Relaxed structures: P4/nmm BiOCl(001) on R3m MoS2(0001)

3 cells of BiOCl(001) on 5 of MoS2(0001), with [110] along [10-10]; the film is strained by +0.0% and −3.8% in the plane and +3.1% along its normal. The learned potential PET-MAD placed the film on the substrate, for up to three pairs of terminations. DFT then relaxed up to 6 Å on each side of the interface, with the rest of the substrate held and the rest of the film rigid, and the same atoms of each slab alone.

The interface (18 Bi, 18 Cl, 20 Mo, 18 O and 40 S atoms), relaxed in r2SCAN+rVV10:
114
Lattice="0 5.5037 0 -7.9439 -2.7519 0 0 0 60.48" pbc="T T F"
S -6.357 -1.825 7.671
S -4.768 0.927 7.671
S -1.591 0.926 7.671
S -3.18 3.678 7.671
S -0.002 3.678 7.671
Mo -6.358 0.008 9.226
Mo -3.18 0.008 9.226
Mo -0.003 0.009 9.226
Mo -4.769 2.76 9.226
Mo -1.591 2.76 9.226
S -6.357 -1.824 10.779
S -4.768 0.927 10.779
S -1.591 0.928 10.779
S -3.179 3.679 10.779
S -0.002 3.679 10.779
S -6.355 0 13.814
S -3.178 0 13.814
S 0 0 13.814
S -4.766 2.752 13.814
S -1.589 2.752 13.814
Mo -4.766 -0.917 15.369
Mo -6.355 1.835 15.369
Mo -3.178 1.835 15.369
Mo 0 1.835 15.369
Mo -1.589 4.586 15.369
S -6.355 0 16.924
S -3.178 0 16.924
S 0 0 16.924
S -4.766 2.752 16.924
S -1.589 2.752 16.924
S -4.766 -0.917 20.017
S -6.355 1.835 20.017
S -3.178 1.835 20.017
S 0 1.835 20.017
S -1.589 4.586 20.017
Mo -6.355 -1.835 21.571
Mo -4.766 0.917 21.571
Mo -1.589 0.917 21.571
Mo -3.178 3.669 21.571
Mo 0 3.669 21.571
S -4.766 -0.917 23.126
S -6.355 1.835 23.126
S -3.178 1.835 23.126
S 0 1.835 23.126
S -1.589 4.586 23.126
S -6.358 -1.847 26.154
S -4.768 0.908 26.153
S -1.587 0.905 26.154
S -3.177 3.66 26.153
S 0 3.654 26.155
Mo -6.354 -0.014 27.707
Mo -3.177 -0.007 27.703
Mo -4.767 2.744 27.704
Mo -1.59 2.738 27.707
Mo -0.001 5.487 27.708
S -6.358 -1.852 29.26
S -4.765 0.914 29.257
S -1.587 0.902 29.261
S 0 3.646 29.259
S -3.18 3.667 29.256
Cl -5.389 -0.504 32.375
Cl -2.742 2.237 32.377
Cl -0.096 5.043 32.375
Bi -2.743 -0.495 33.763
Bi -5.391 2.256 33.762
Bi -0.094 2.251 33.762
O -6.716 -1.87 35.038
O -6.713 0.882 35.039
O -4.066 0.876 35.038
O -1.418 0.881 35.037
O -4.069 3.627 35.038
O -1.419 3.633 35.039
Bi -5.391 -0.497 36.317
Bi -2.742 2.256 36.316
Bi -0.095 5.005 36.317
Cl -2.743 -0.497 37.689
Cl -5.391 2.255 37.689
Cl -0.095 2.255 37.689
Cl -5.393 -0.495 39.949
Cl -2.745 2.257 39.949
Cl -0.097 5.008 39.949
Bi -2.748 -0.495 41.322
Bi -5.396 2.257 41.322
Bi -0.1 2.257 41.322
O -6.719 -1.872 42.608
O -6.72 0.878 42.608
O -4.071 0.88 42.608
O -1.424 0.878 42.608
O -4.072 3.63 42.608
O -1.423 3.632 42.608
Bi -5.391 -0.495 43.894
Bi -2.743 2.257 43.894
Bi -0.095 5.009 43.894
Cl -2.743 -0.497 45.266
Cl -5.391 2.255 45.266
Cl -0.095 2.255 45.266
Cl -5.393 -0.495 47.527
Cl -2.745 2.257 47.527
Cl -0.097 5.008 47.527
Bi -2.75 -0.489 48.904
Bi -5.398 2.263 48.904
Bi -0.102 2.263 48.904
O -6.72 -1.868 50.181
O -6.721 0.884 50.182
O -4.072 0.884 50.181
O -1.425 0.884 50.182
O -4.073 3.636 50.182
O -1.424 3.636 50.181
Bi -5.395 -0.492 51.462
Bi -2.747 2.26 51.462
Bi -0.1 5.012 51.462
Cl -2.747 -0.491 52.873
Cl -5.395 2.26 52.873
Cl -0.099 2.26 52.873

The strained slab of P4/nmm BiOCl(001) alone (18 Bi, 18 Cl and 18 O atoms), relaxed in r2SCAN+rVV10:
54
Lattice="0 5.5037 0 -7.9439 -2.7519 0 0 0 33.6" pbc="T T F"
Cl -5.389 -0.501 6.533
Cl -2.738 2.252 6.533
Cl -0.092 5.002 6.533
Bi -2.741 -0.501 7.944
Bi -5.389 2.251 7.944
Bi -0.092 2.251 7.945
O -6.714 -1.877 9.226
O -6.714 0.876 9.227
O -4.066 0.875 9.226
O -1.418 0.875 9.225
O -4.065 3.627 9.225
O -1.418 3.627 9.226
Bi -5.391 -0.498 10.502
Bi -2.743 2.254 10.503
Bi -0.095 5.006 10.503
Cl -2.739 -0.504 11.882
Cl -5.387 2.248 11.882
Cl -0.091 2.248 11.882
Cl -5.39 -0.502 14.143
Cl -2.742 2.25 14.143
Cl -0.094 5.001 14.143
Bi -2.745 -0.502 15.516
Bi -5.393 2.25 15.516
Bi -0.097 2.25 15.516
O -6.715 -1.879 16.802
O -6.716 0.871 16.801
O -4.067 0.873 16.802
O -1.42 0.871 16.801
O -4.068 3.623 16.801
O -1.419 3.625 16.802
Bi -5.387 -0.502 18.087
Bi -2.739 2.25 18.087
Bi -0.091 5.002 18.087
Cl -2.739 -0.504 19.46
Cl -5.387 2.248 19.46
Cl -0.091 2.248 19.46
Cl -5.39 -0.502 21.72
Cl -2.742 2.25 21.72
Cl -0.094 5.001 21.72
Bi -2.746 -0.496 23.098
Bi -5.394 2.256 23.098
Bi -0.098 2.256 23.098
O -6.717 -1.875 24.375
O -6.717 0.877 24.375
O -4.069 0.877 24.375
O -1.421 0.877 24.375
O -4.069 3.629 24.375
O -1.421 3.628 24.375
Bi -5.392 -0.499 25.656
Bi -2.744 2.253 25.656
Bi -0.096 5.005 25.656
Cl -2.743 -0.498 27.067
Cl -5.391 2.253 27.067
Cl -0.095 2.253 27.067
